Relaxed structures: Pt3CuGe6

A uniaxial stress strained Pt3CuGe6 along [0001]. Positive strain is tensile. Indices refer to the conventional cell of the ordered crystal (R-3m). The atoms and the rest of the lattice relaxed, so that the only stress is the imposed one.

Pt3CuGe6 (R-3m), +1% uniaxial strain along [0001], relaxed in r2SCAN (VASP):
{"group": "R-3m", "cell": {"a": 4.065, "c": 36.889}, "sites": [["Cu", "3b", 0, 0, 0.5], ["Ge", "6c", 0, 0, 0.0729], ["Ge", "6c", 0, 0, 0.2009], ["Ge", "6c", 0, 0, 0.3611], ["Pt", "3a", 0, 0, 0], ["Pt", "6c", 0, 0, 0.431]]}

Pt3CuGe6 (R-3m), +1% uniaxial strain along [0001], relaxed in PBEsol (VASP):
{"group": "R-3m", "cell": {"a": 4.054, "c": 36.711}, "sites": [["Cu", "3b", 0, 0, 0.5], ["Ge", "6c", 0, 0, 0.0733], ["Ge", "6c", 0, 0, 0.2003], ["Ge", "6c", 0, 0, 0.3611], ["Pt", "3a", 0, 0, 0], ["Pt", "6c", 0, 0, 0.4312]]}

Pt3CuGe6 (R-3m), +2% uniaxial strain along [0001], relaxed in r2SCAN (VASP):
{"group": "R-3m", "cell": {"a": 4.052, "c": 37.254}, "sites": [["Cu", "3b", 0, 0, 0.5], ["Ge", "6c", 0, 0, 0.0728], ["Ge", "6c", 0, 0, 0.2007], ["Ge", "6c", 0, 0, 0.3614], ["Pt", "3a", 0, 0, 0], ["Pt", "6c", 0, 0, 0.4311]]}

Pt3CuGe6 (R-3m), +2% uniaxial strain along [0001], relaxed in PBEsol (VASP):
{"group": "R-3m", "cell": {"a": 4.041, "c": 37.075}, "sites": [["Cu", "3b", 0, 0, 0.5], ["Ge", "6c", 0, 0, 0.0732], ["Ge", "6c", 0, 0, 0.2001], ["Ge", "6c", 0, 0, 0.3613], ["Pt", "3a", 0, 0, 0], ["Pt", "6c", 0, 0, 0.4313]]}

Pt3CuGe6 (R-3m), +3% uniaxial strain along [0001], relaxed in r2SCAN (VASP):
{"group": "R-3m", "cell": {"a": 4.039, "c": 37.62}, "sites": [["Cu", "3b", 0, 0, 0.5], ["Ge", "6c", 0, 0, 0.0728], ["Ge", "6c", 0, 0, 0.2005], ["Ge", "6c", 0, 0, 0.3617], ["Pt", "3a", 0, 0, 0], ["Pt", "6c", 0, 0, 0.4312]]}

Pt3CuGe6 (R-3m), +3% uniaxial strain along [0001], relaxed in PBEsol (VASP):
{"group": "R-3m", "cell": {"a": 4.028, "c": 37.438}, "sites": [["Cu", "3b", 0, 0, 0.5], ["Ge", "6c", 0, 0, 0.0731], ["Ge", "6c", 0, 0, 0.1999], ["Ge", "6c", 0, 0, 0.3616], ["Pt", "3a", 0, 0, 0], ["Pt", "6c", 0, 0, 0.4314]]}

Pt3CuGe6 (R-3m), +3% uniaxial strain along [0001], other dimensions held, relaxed in r2SCAN (VASP):
{"group": "R-3m", "cell": {"a": 4.079, "c": 37.62}, "sites": [["Cu", "3b", 0, 0, 0.5], ["Ge", "6c", 0, 0, 0.0729], ["Ge", "6c", 0, 0, 0.2014], ["Ge", "6c", 0, 0, 0.3613], ["Pt", "3a", 0, 0, 0], ["Pt", "6c", 0, 0, 0.4309]]}

Pt3CuGe6 (R-3m), +3% uniaxial strain along [0001], other dimensions held, relaxed in PBEsol (VASP):
{"group": "R-3m", "cell": {"a": 4.068, "c": 37.438}, "sites": [["Cu", "3b", 0, 0, 0.5], ["Ge", "6c", 0, 0, 0.0733], ["Ge", "6c", 0, 0, 0.2006], ["Ge", "6c", 0, 0, 0.3613], ["Pt", "3a", 0, 0, 0], ["Pt", "6c", 0, 0, 0.4312]]}
